Relaxed surfaces of CaH2S2BaSr (I4mm)

Miller indices refer to the conventional cell with roughly a = 4.3 Å, c = 16.3 Å. A slab's termination, or an adsorbate's site, needn't be the most stable one. Unless it was free, the lattice is the bulk crystal's, which may come from another functional.

A (110) slab (4 Ba, 4 Ca, 8 H, 8 S and 4 Sr atoms), relaxed in r2SCAN with the first 12 atoms held:
28
Lattice="6.227 0 0 -3.1135 8.4244 0 0 0 28.254" pbc="T T F"
Ba 0 2.332 12.57
S 3.114 2.794 12.57
Sr 3.114 5.633 12.57
S 0 5.653 12.57
Ca 0 8.401 12.57
H 1.557 0.23 14.127
H 4.67 0.23 14.127
Ba 3.114 2.332 15.684
S 0 2.794 15.684
Sr 0 5.633 15.684
S 3.114 5.653 15.684
Ca 3.114 8.401 15.684
H -0.675 8.112 8.913
S 0.06 2.703 9.27
Ba 3.186 2.438 9.49
Ca -2.89 8.346 9.55
S 3.065 5.631 9.575
Sr -0.012 5.652 9.613
H 4.636 0.323 10.896
H 1.158 0.078 11.494
H 4.272 0.078 16.76
H 1.523 0.323 17.358
Sr 3.101 5.652 18.641
S -0.049 5.631 18.679
Ca 0.223 8.346 18.704
Ba 0.072 2.438 18.764
S 3.173 2.703 18.984
H 2.438 8.112 19.341

A (110) slab (4 Ba, 4 Ca, 8 H, 8 S and 4 Sr atoms), relaxed in r2SCAN with the first 14 atoms held:
28
Lattice="6.227 0 0 -3.1135 8.4244 0 0 0 26.6973" pbc="T T F"
H 1.557 0.23 11.014
H 4.67 0.23 11.014
Ba 0 2.332 12.57
S 3.114 2.794 12.57
Sr 3.114 5.633 12.57
S 0 5.653 12.57
Ca 0 8.401 12.57
H 1.557 0.23 14.127
H 4.67 0.23 14.127
Ba 3.114 2.332 15.684
S 0 2.794 15.684
Sr 0 5.633 15.684
S 3.114 5.653 15.684
Ca 3.114 8.401 15.684
H -0.44 8.15 8.477
H 0.44 8.15 8.477
S 0 2.741 9.317
Ca 3.114 8.367 9.414
Ba 3.114 2.407 9.502
Sr 0 5.622 9.621
S 3.114 5.631 9.599
H 1.653 0.297 17.177
H 4.574 0.297 17.177
Sr 3.114 5.577 18.636
Ba 0 2.497 18.733
S 0 5.656 18.656
Ca 0 8.377 18.805
S 3.114 2.719 18.977

A (001) slab (2 Ba, 2 Ca, 4 H, 4 S and 2 Sr atoms), relaxed in r2SCAN with the first 5 atoms held:
14
Lattice="4.4032 0 0 0 4.4032 0 0 0 29.9006" pbc="T T F"
Sr 0 0 13.557
S 2.202 2.202 13.576
Ca 2.202 2.202 16.324
H 2.202 0 16.578
H 0 2.202 16.578
Ca 0 0 7.965
H 2.202 0 8.004
H 0 2.202 8.004
Ba 2.202 2.202 10.355
S 0 0 10.652
Ba 0 0 18.836
S 2.202 2.202 19.084
S 0 0 22.006
Sr 2.202 2.202 21.984

A (112) slab (4 Ba, 4 Ca, 8 H, 8 S and 4 Sr atoms), relaxed in r2SCAN with the first 8 atoms held:
28
Lattice="6.227 0 0 0 8.9814 0 0 0 27.4817" pbc="T T F"
Ca 3.114 7.88 12.193
Ba 0 1.108 13.009
S 3.114 1.542 13.169
H 1.557 7.578 13.741
H 4.67 7.578 13.741
S 0 4.223 14.16
Sr 3.114 4.204 14.154
Ca 0 6.801 15.113
H 2.272 0.203 8.402
S 6.105 6.453 8.468
Sr 3.095 6.896 8.73
Ca 0.126 8.972 9.208
Ba 3.061 2.207 10.149
S 6.16 2.521 10.161
H 4.28 8.615 10.333
H 1.317 8.49 10.997
Sr 6.207 5.222 11.157
S 3.085 5.288 11.193
H 4.201 6.315 16.037
Ba 3.109 0.03 16.112
S 6.212 0.374 16.29
S 3.04 3.064 16.874
Sr 6.213 3.27 16.925
H 1.284 6.175 16.892
Ca 3.297 5.52 17.895
H 5.485 5.083 18.526
Ba 0.073 7.621 18.897
S 3.169 7.89 19.114

A (211) slab (12 Ba, 12 Ca, 24 H, 24 S and 12 Sr atoms), relaxed in r2SCAN with the first 30 atoms held:
84
Lattice="9.8458 0 0 -3.9383 16.9635 0 0 0 27.535" pbc="T T F"
H 3.938 0.114 11.812
H 6.892 8.596 11.812
Ba 1.969 6.509 12.056
Ba 4.923 14.99 12.056
S 1.969 3.21 12.441
S 4.923 11.692 12.441
H 6.892 0.228 12.79
Ca 1.969 0.48 12.76
H 0 8.71 12.79
Ca 4.923 8.962 12.76
S 4.923 6.164 13.087
S -1.969 14.645 13.087
Sr 4.923 3.344 13.417
Sr -1.969 11.826 13.417
H 0 0.343 13.768
H 2.954 8.825 13.768
Ba 7.877 6.737 14.011
Ba 0.985 15.219 14.011
S 7.877 3.439 14.397
S 0.985 11.92 14.397
H 2.954 0.457 14.745
Ca 7.877 0.709 14.716
H 5.907 8.939 14.745
Ca 0.985 9.191 14.716
S 0.985 6.392 15.043
S 3.938 14.874 15.043
Sr 0.985 3.572 15.373
Sr 3.938 12.054 15.373
H 5.907 0.571 15.723
H -0.985 9.053 15.723
Ba -0.004 5.772 8.346
Ba 3.077 14.285 8.357
S 0.112 2.847 8.692
H 1.115 16.019 8.737
S 3.015 5.823 8.847
H 7.742 7.721 8.801
S 3.277 11.182 8.753
Ca 2.927 8.55 8.929
S 6.065 14.352 8.999
Ca 0.109 0.198 9.09
H 2.304 0.361 9.548
H 3.877 16.581 9.594
Sr 2.9 2.864 9.681
H 0.976 8.205 9.802
Sr 6.002 11.564 9.753
Ba -0.872 14.739 10.121
Ba 5.898 6.074 10.201
Ca 5.88 0.207 10.626
S 5.81 2.956 10.585
S -1.012 11.454 10.593
Ca -1.037 8.688 10.689
H 3.978 8.329 10.797
S -0.97 5.85 11.153
S 2.02 14.322 11.163
H 0.11 0.435 11.266
Sr 8.851 2.925 11.505
Sr 1.928 11.51 11.504
Ba 3.922 7.074 15.991
Ba -2.917 15.446 15.97
S 3.949 3.729 16.29
S 6.976 12.204 16.37
H 9.493 0.927 16.471
H 4.361 9.749 16.606
H 1.936 8.968 16.662
Ca 6.59 9.465 16.826
Ca 4.082 1.007 16.888
S 6.885 6.719 17.085
S -0.033 15.173 17.092
Sr 6.94 3.844 17.167
Sr 0.129 12.219 17.211
Ba 0.022 7.379 17.858
Ba 2.869 15.638 17.878
H 6.029 1.559 18.21
S -0.074 3.89 18.233
S 2.934 12.506 18.154
Ca 3.021 9.723 18.444
H 2.435 1.645 18.45
Ca 0.25 1.209 18.584
H 0.458 10.082 18.565
Sr 2.707 4.22 18.859
H 5.529 10.247 18.916
Sr 5.66 12.683 18.928
S 2.856 7 18.994
S 5.729 15.567 19
